Relaxed crystal structures

YbMgSn (P-62m), relaxed in r2SCAN:
{"group": "P-62m", "cell": {"a": 7.587, "c": 4.664}, "sites": [["Yb", "3f", 0.4259, 0, 0], ["Mg", "3g", 0.754, 0, 0.5], ["Sn", "1a", 0, 0, 0], ["Sn", "2d", "1/3", "2/3", 0.5]]}

LuMgAl (P-62m), no spin, relaxed in r2SCAN:
{"group": "P-62m", "cell": {"a": 7.2, "c": 4.483}, "sites": [["Lu", "3f", 0.4365, 0, 0], ["Mg", "3g", 0.7586, 0, 0.5], ["Al", "1a", 0, 0, 0], ["Al", "2d", "1/3", "2/3", 0.5]]}

LiLuSi (P-62m), no spin, relaxed in r2SCAN:
{"group": "P-62m", "cell": {"a": 6.838, "c": 4.148}, "sites": [["Lu", "3f", 0.4293, 0, 0], ["Li", "3g", 0.7679, 0, 0.5], ["Si", "1a", 0, 0, 0], ["Si", "2d", "1/3", "2/3", 0.5]]}

YbMgSi (P-62m), relaxed in r2SCAN:
{"group": "P-62m", "cell": {"a": 7.172, "c": 4.358}, "sites": [["Yb", "3f", 0.4206, 0, 0], ["Mg", "3g", 0.7521, 0, 0.5], ["Si", "1a", 0, 0, 0], ["Si", "2d", "1/3", "2/3", 0.5]]}

YbMg2B6 (P6/mmm), relaxed in r2SCAN:
{"group": "P6/mmm", "cell": {"a": 3.123, "c": 10.858}, "sites": [["Yb", "1a", 0, 0, 0], ["Mg", "2e", 0, 0, 0.3371], ["B", "4h", "1/3", "2/3", 0.1775], ["B", "2d", "1/3", "2/3", 0.5]]}

LiMgN (F-43m), no spin, relaxed in r2SCAN:
{"group": "F-43m", "cell": {"a": 4.959}, "sites": [["Mg", "4a", 0, 0, 0], ["Li", "4b", 0.5, 0.5, 0.5], ["N", "4c", 0.25, 0.25, 0.25]]}

YbMgGe (P-62m), relaxed in r2SCAN:
{"group": "P-62m", "cell": {"a": 7.235, "c": 4.392}, "sites": [["Yb", "3f", 0.4191, 0, 0], ["Mg", "3g", 0.7514, 0, 0.5], ["Ge", "1a", 0, 0, 0], ["Ge", "2d", "1/3", "2/3", 0.5]]}

CaMgSi (P-62m), no spin, relaxed in r2SCAN:
{"group": "P-62m", "cell": {"a": 7.273, "c": 4.456}, "sites": [["Ca", "3f", 0.4234, 0, 0], ["Mg", "3g", 0.7487, 0, 0.5], ["Si", "1a", 0, 0, 0], ["Si", "2d", "1/3", "2/3", 0.5]]}

EuMgSi (P-62m), relaxed in r2SCAN:
{"group": "P-62m", "cell": {"a": 7.377, "c": 4.518}, "sites": [["Eu", "3f", 0.4198, 0, 0], ["Mg", "3g", 0.7515, 0, 0.5], ["Si", "1a", 0, 0, 0], ["Si", "2d", "1/3", "2/3", 0.5]]}

Lu3Mg3Ga2B (P-62m), no spin, relaxed in r2SCAN:
{"group": "P-62m", "cell": {"a": 7.059, "c": 4.094}, "sites": [["Lu", "3f", 0.3999, 0, 0], ["Mg", "3g", 0.7662, 0, 0.5], ["B", "1a", 0, 0, 0], ["Ga", "2d", "1/3", "2/3", 0.5]]}

CaYb2Mg3Si3 (Amm2), relaxed in r2SCAN:
{"group": "Amm2", "cell": {"a": 4.385, "b": 12.539, "c": 7.184}, "sites": [["Ca", "2a", 0, 0, 0.423], ["Yb", "4d", 0, 0.21, 0.7899], ["Mg", "2b", 0.5, 0, 0.7506], ["Mg", "4e", 0.5, 0.3754, 0.623], ["Si", "2a", 0, 0, -0.0057], ["Si", "4e", 0.5, 0.3307, 0.001]]}
